Relaxed crystal structures

Ba3Cu2Sc2O5S2 (I4/mmm), relaxed in r2SCAN:
{"group": "I4/mmm", "cell": {"a": 4.137, "c": 27.25}, "sites": [["Ba", "2a", 0, 0, 0], ["Ba", "4e", 0, 0, 0.1462], ["Cu", "4d", 0, 0.5, 0.25], ["Sc", "4e", 0, 0, 0.4272], ["O", "2b", 0, 0, 0.5], ["O", "8g", 0, 0.5, 0.0832], ["S", "4e", 0, 0, 0.297]]}

Sr2CuScO4 (P4/mmm), relaxed in r2SCAN:
{"group": "P4/mmm", "cell": {"a": 4.019, "c": 7.904}, "sites": [["Cu", "1a", 0, 0, 0], ["Sc", "1b", 0, 0, 0.5], ["Sr", "2h", 0.5, 0.5, 0.2807], ["O", "2e", 0, 0.5, 0.5], ["O", "2g", 0, 0, 0.2251]]}

LiLa2CuO4 (P4/mmm), relaxed in r2SCAN:
{"group": "P4/mmm", "cell": {"a": 3.698, "c": 8.339}, "sites": [["Cu", "1a", 0, 0, 0], ["Li", "1b", 0, 0, 0.5], ["La", "2h", 0.5, 0.5, 0.3032], ["O", "2e", 0, 0.5, 0.5], ["O", "2g", 0, 0, 0.215]]}

RbBaCuZrO4 (P4/nmm), relaxed in r2SCAN:
{"group": "P4/nmm", "origin": 2, "cell": {"a": 5.953, "c": 7.787}, "sites": [["Cu", "2a", 0.75, 0.25, 0], ["Zr", "2b", 0.75, 0.25, 0.5], ["Ba", "2c", 0.25, 0.25, 0.2657], ["Rb", "2c", 0.25, 0.25, 0.7653], ["O", "4e", 0, 0, 0.5], ["O", "4f", 0.75, 0.25, 0.2289]]}

CuScOS (P4/nmm), relaxed in r2SCAN:
{"group": "P4/nmm", "origin": 2, "cell": {"a": 3.625, "c": 8.269}, "sites": [["Sc", "2c", 0.25, 0.25, 0.1236], ["Cu", "2b", 0.75, 0.25, 0.5], ["O", "2a", 0.75, 0.25, 0], ["S", "2c", 0.25, 0.25, 0.6877]]}

CuScOS (P4/nmm), relaxed in PBEsol:
{"group": "P4/nmm", "origin": 2, "cell": {"a": 3.602, "c": 8.128}, "sites": [["Sc", "2c", 0.25, 0.25, 0.1259], ["Cu", "2b", 0.75, 0.25, 0.5], ["O", "2a", 0.75, 0.25, 0], ["S", "2c", 0.25, 0.25, 0.6885]]}
